Computed properties of Be6P2BiAs (Fmm2)

This crystal was modelled from Be3PAs (Pmm2; itself a randomly generated crystal) by replacing 50% of the As by Bi in an ordered pattern.

Structure relaxed by PBE in the program VASP. Relaxed separately: the machine-learned potential SevenNet-0 and r2SCAN (VASP).

Computing times, on virtual CPUs of a shared server
Method | k-points | One run
PBE (VASP) | 7×7×7 | 2 min on 1 CPU
r2SCAN (VASP) | 7×7×7 | 1.9 min on 2 CPUs
HSEsol (VASP) | 4×4×4 | 5 min on 4 CPUs
SevenNet-0 | n/a | under 1 s on 1 CPU
One run is the wall time to compute the 10-atom cell from scratch, at fixed geometry with those k-points, plus any analysis of its bands, orbitals and charges, which differs between methods.

The density of states is a broadened average over interpolated bands, and can be 20% or more from the value at the Fermi level itself. The formation energy's elemental references include orthorhombic P.

The crystal is orthorhombic (Fmm2). Its primitive cell in POSCAR format:
Be6P2BiAs
1.0
-3.6605 3.7725 0
-3.6605 -3.7725 0
3.6605 0 5.4789
Be P Bi As
6 2 1 1
Direct
0.0647 0.0647 0.152
0.5873 0.5873 0.152
0.0569 0.5868 0.1438
0.5868 0.0569 0.1438
0.3307 0.7724 0.6031
0.7724 0.3307 0.6031
0.4382 0.9382 0.3764
0.9382 0.4382 0.3764
0.176 0.176 0.852
0.6927 0.6927 0.8853

Formation energy (eV/atom): PBE gives 0.027, SevenNet-0 gives −0.076
Volume per atom (Å³): PBE gives 15.13, SevenNet-0 gives 15.05, r2SCAN gives 15.11
Bulk modulus (GPa): PBE gives 79, SevenNet-0 gives 82, r2SCAN gives 83
Density of states within 0.4 eV of E_F (states/eV per atom): PBE gives 0.08, r2SCAN gives 0.04
Shear modulus (GPa): PBE gives 52, SevenNet-0 gives 25, r2SCAN gives 60
Debye temperature from elasticity (K): PBE gives 459, SevenNet-0 gives 323, r2SCAN gives 492

It has no band gap in PBE.

At 0 K, PBE finds no imaginary vibration at the zone centre, though SevenNet-0 finds it unstable, with imaginary vibration in a supercell of 80 atoms (down to 32i cm⁻¹). In PBE it is unstable against its elements.